Relaxed structures: Fd-3m LiGa(110) on F-43m TiPtGe(110)

1 cell of LiGa(110) on 1 of TiPtGe(110), with [1-10] along [1-10]; the film is strained by −3.3% and −3.3% in the plane and +1.2% along its normal. The learned potential PET-MAD placed the film on the substrate, for up to three pairs of terminations. DFT then relaxed up to 6 Å on each side of the interface, with the rest of the substrate held and the rest of the film rigid, and the same atoms of each slab alone.

The interface (12 Ga, 11 Ge, 12 Li, 11 Pt and 11 Ti atoms), relaxed in r2SCAN+rVV10:
57
Lattice="4.1981 0 0 0 5.937 0 0 0 48" pbc="T T F"
Ge 0.001 2.986 6.801
Ti 0.003 5.911 6.894
Pt 2.1 4.435 6.966
Ti 2.1 2.956 8.922
Ge 2.1 0.022 8.961
Pt 4.197 1.472 8.958
Ti 0.001 0.004 11.042
Ge 0 2.973 11.042
Pt 2.098 4.459 11.027
Ge 2.099 0 13.126
Pt 0 1.484 13.126
Ti 2.099 2.969 13.126
Ti 0 0 15.225
Ge 0 2.969 15.225
Pt 2.099 4.453 15.225
Ge 2.099 0 17.324
Pt 0 1.484 17.324
Ti 2.099 2.969 17.324
Ti 0 0 19.423
Ge 0 2.969 19.423
Pt 2.099 4.453 19.423
Ge 2.099 0 21.522
Pt 0 1.484 21.522
Ti 2.099 2.969 21.522
Ti 0.001 0.002 23.612
Ge 0.001 2.978 23.603
Pt 2.1 4.457 23.62
Ge 2.101 0.016 25.701
Pt 0.002 1.487 25.691
Ti 2.101 2.976 25.706
Ge 0.002 3.02 27.714
Ti 0.003 0.067 27.849
Pt 2.102 4.519 27.784
Li 2.102 2.317 29.034
Li 0.003 4.168 30.033
Ga 2.102 5.815 29.969
Ga 0.003 1.398 30.144
Li 2.103 1.472 32.039
Ga 2.103 4.341 32.153
Ga 0.004 2.91 32.282
Li 0.004 5.814 32.285
Ga 0.004 1.387 34.438
Li 2.103 2.883 34.365
Ga 2.103 5.871 34.364
Li 0.004 4.381 34.482
Li 2.105 1.393 36.648
Ga 0.005 2.879 36.624
Ga 2.103 4.367 36.624
Li 0.002 5.857 36.649
Ga 0.001 1.383 38.846
Li 2.103 2.865 38.846
Li 0.004 4.385 38.843
Ga 2.1 5.864 38.843
Ga 0.003 2.94 41.004
Ga 2.101 4.316 41.008
Li 2.098 1.466 41.281
Li 4.197 5.787 41.291

The strained slab of Fd-3m LiGa(110) alone (12 Ga and 12 Li atoms), relaxed in r2SCAN+rVV10:
24
Lattice="4.1981 0 0 0 5.937 0 0 0 25.6" pbc="T T F"
Li 2.102 2.61 6.575
Li 0.003 4.296 7.512
Ga 2.102 5.844 7.494
Ga 0.003 1.329 7.59
Li 2.102 1.475 9.575
Ga 2.102 4.317 9.697
Ga 0.003 2.892 9.845
Li 0.003 5.833 9.811
Li 2.104 2.889 11.949
Ga 0.005 1.39 12.034
Li 0.005 4.389 12.048
Ga 2.104 5.885 11.981
Ga 0.006 2.894 14.233
Ga 2.105 4.383 14.232
Li 2.106 1.408 14.257
Li 0.004 5.872 14.257
Ga 0.002 1.398 16.455
Li 2.105 2.881 16.454
Li 0.005 4.4 16.451
Ga 2.102 5.88 16.451
Ga 0.004 2.956 18.613
Ga 2.103 4.331 18.616
Li 2.099 1.481 18.89
Li 0 5.803 18.9
